Relaxed structures: Pm-3m CsAu(110) on P21/c As2S3(010)

2 cells of CsAu(110) on 1 of As2S3(010), with [001] along [100]; the film is strained by +1.2% and −3.7% in the plane and +0.5% along its normal. The learned potential PET-MAD placed the film on the substrate, for up to three pairs of terminations. DFT then relaxed up to 6 Å on each side of the interface, with the rest of the substrate held and the rest of the film rigid, and the same atoms of each slab alone.

The interface (16 As, 16 Au, 16 Cs and 24 S atoms), relaxed in r2SCAN+rVV10:
72
Lattice="4.2578 0 0 -0.0884 11.4716 0 0 0 53.76" pbc="T T F"
S 0.107 9.723 6.572
S 0.158 4.653 6.667
As 1.598 11.314 7.248
As 1.663 3.079 7.348
S 2.47 7.175 7.572
S 0.378 1.438 8.294
As 3.75 8.818 8.55
As 3.77 5.612 8.608
S 2.23 10.385 9.197
S 2.284 4.006 9.322
S 2.025 7.484 11.379
S 2.08 1.14 11.559
As 0.55 5.888 12.109
As 0.57 2.692 12.233
S 3.926 10.07 12.377
S 1.842 4.334 13.212
As 2.655 8.428 13.356
As 2.724 0.152 13.479
S 4.164 6.875 14.03
S 4.198 1.748 14.21
S -0.028 9.724 16.184
S 0.005 4.596 16.364
As 1.446 11.32 16.914
As 1.515 3.043 17.038
S 2.328 7.137 17.181
S 0.243 1.402 18.017
As 3.599 8.779 18.16
As 3.619 5.584 18.284
S 2.09 10.332 18.834
S 2.145 3.988 19.014
S 1.675 7.603 21.166
S 1.727 1.026 21.262
As 0.224 2.645 21.72
As 0.207 5.951 21.689
S 3.587 10.064 22.5
S 1.5 4.323 22.682
As 2.312 0.294 23.337
As 2.248 8.338 23.276
S 3.808 1.925 23.829
S 3.763 6.718 23.769
Cs 0.42 4.348 26.179
Cs 0.324 10.105 26.174
Au 2.49 7.334 26.29
Au 2.541 1.406 26.398
Au 2.512 4.317 29.144
Au 2.455 10.051 29.138
Cs 0.35 7.197 29.231
Cs 0.397 1.444 29.269
Au 2.525 1.45 32.176
Cs 0.374 4.318 32.176
Au 2.481 7.186 32.176
Cs 0.33 10.054 32.176
Cs 0.396 1.45 35.167
Au 2.503 4.318 35.167
Cs 0.352 7.186 35.167
Au 2.459 10.054 35.167
Au 2.525 1.45 38.159
Cs 0.374 4.318 38.159
Au 2.481 7.186 38.159
Cs 0.33 10.054 38.159
Cs 0.396 1.45 41.15
Au 2.503 4.318 41.15
Cs 0.352 7.186 41.15
Au 2.459 10.054 41.15
Cs 0.373 4.32 44.079
Cs 0.329 10.056 44.079
Au 2.522 1.454 44.185
Au 2.478 7.19 44.185
Au 2.499 4.32 46.94
Au 2.455 10.056 46.94
Cs 0.397 1.452 47.166
Cs 0.352 7.188 47.166

The strained slab of Pm-3m CsAu(110) alone (16 Au and 16 Cs atoms), relaxed in r2SCAN+rVV10:
32
Lattice="4.2578 0 0 -0.0884 11.4716 0 0 0 34.56" pbc="T T F"
Cs 0.361 4.301 6.774
Cs 0.318 10.034 6.771
Au 2.51 1.434 7.017
Au 2.466 7.167 7.015
Au 2.484 4.299 9.756
Au 2.442 10.036 9.754
Cs 0.385 1.432 9.876
Cs 0.34 7.17 9.879
Au 2.514 1.432 12.799
Cs 0.363 4.3 12.799
Au 2.47 7.168 12.799
Cs 0.319 10.036 12.799
Cs 0.385 1.432 15.791
Au 2.492 4.3 15.791
Cs 0.341 7.168 15.791
Au 2.448 10.036 15.791
Au 2.514 1.432 18.782
Cs 0.363 4.3 18.782
Au 2.47 7.168 18.782
Cs 0.319 10.036 18.782
Cs 0.385 1.432 21.774
Au 2.492 4.3 21.774
Cs 0.341 7.168 21.774
Au 2.448 10.036 21.774
Cs 0.362 4.302 24.702
Cs 0.318 10.038 24.702
Au 2.511 1.437 24.808
Au 2.467 7.172 24.808
Au 2.489 4.302 27.564
Au 2.444 10.038 27.564
Cs 0.386 1.434 27.789
Cs 0.341 7.17 27.789
